Relaxed structures: P63/mmc Mg(0001) on P-3m1 SnS2(0001)

4 cells of Mg(0001) on 3 of SnS2(0001), with [2-1-10] along [1-100]; the film is strained by +1.0% and +1.0% in the plane and −0.4% along its normal. The learned potential PET-MAD placed the film on the substrate, for up to three pairs of terminations. DFT then relaxed up to 6 Å on each side of the interface, with the rest of the substrate held and the rest of the film rigid, and the same atoms of each slab alone.

The interface (Mg20S24Sn12), relaxed in r2SCAN+rVV10:
56
Lattice="0 6.3461 0 -5.4959 -3.1731 0 0 0 48" pbc="T T F"
S -3.662 -2.113 6.933
S -5.494 1.06 6.933
S -1.83 1.06 6.933
Sn -5.494 -3.17 8.397
Sn -3.662 0.003 8.397
Sn -1.83 3.176 8.397
S -1.832 -1.055 9.86
S -3.664 2.118 9.86
S 0 2.118 9.86
S -3.664 -2.115 12.857
S -1.832 1.058 12.857
S 0 4.231 12.857
Sn -3.664 0 14.321
Sn 0 0 14.321
Sn -1.832 3.173 14.321
S -1.832 -1.058 15.785
S -3.664 2.115 15.785
S 0 2.115 15.785
S -3.664 -2.115 18.785
S -1.832 1.058 18.785
S 0 4.231 18.785
Sn -3.664 0 20.249
Sn 0 0 20.249
Sn -1.832 3.173 20.249
S -1.832 -1.058 21.713
S -3.664 2.115 21.713
S 0 2.115 21.713
S -0.008 4.228 24.434
S -1.808 1.073 24.681
S -3.675 4.2 24.694
Sn -3.735 0.045 26.032
Sn -1.738 3.23 26.05
Sn -0.013 6.225 26.055
Mg -5.491 1.035 28.428
S -5.13 -1.231 29.378
S -3.412 1.807 29.514
S -1.343 4.943 30.324
Mg -1.448 0.99 30.589
Mg -3.482 3.902 30.643
Mg -4.818 0.524 31.149
Mg -4.644 -1.459 33.598
Mg -1.841 3.286 33.558
Mg -1.915 0.115 33.661
Mg -4.595 1.782 33.81
Mg -3.706 0.126 36.282
Mg -0.958 1.712 36.282
Mg -3.706 3.299 36.282
Mg -0.958 4.885 36.282
Mg -4.62 -1.462 38.867
Mg -1.872 0.125 38.867
Mg -4.62 1.711 38.867
Mg -1.872 3.298 38.867
Mg -3.705 0.124 41.471
Mg -0.957 1.711 41.471
Mg -3.705 3.297 41.471
Mg -0.957 4.884 41.471

The strained slab of P63/mmc Mg(0001) alone (Mg20), relaxed in r2SCAN+rVV10:
20
Lattice="0 6.3461 0 -5.4959 -3.1731 0 0 0 24" pbc="T T F"
Mg -3.656 0.017 6.813
Mg -0.907 1.604 6.814
Mg -3.657 3.189 6.815
Mg -0.91 4.776 6.813
Mg -4.568 -1.566 9.419
Mg -1.821 0.021 9.417
Mg -4.569 1.606 9.418
Mg -1.821 3.194 9.417
Mg -3.656 0.014 11.997
Mg -0.908 1.601 11.997
Mg -3.656 3.187 11.997
Mg -0.908 4.774 11.997
Mg -4.571 -1.573 14.583
Mg -1.823 0.013 14.583
Mg -4.571 1.6 14.583
Mg -1.823 3.186 14.583
Mg -3.656 0.013 17.187
Mg -0.908 1.599 17.187
Mg -3.656 3.186 17.187
Mg -0.908 4.772 17.187
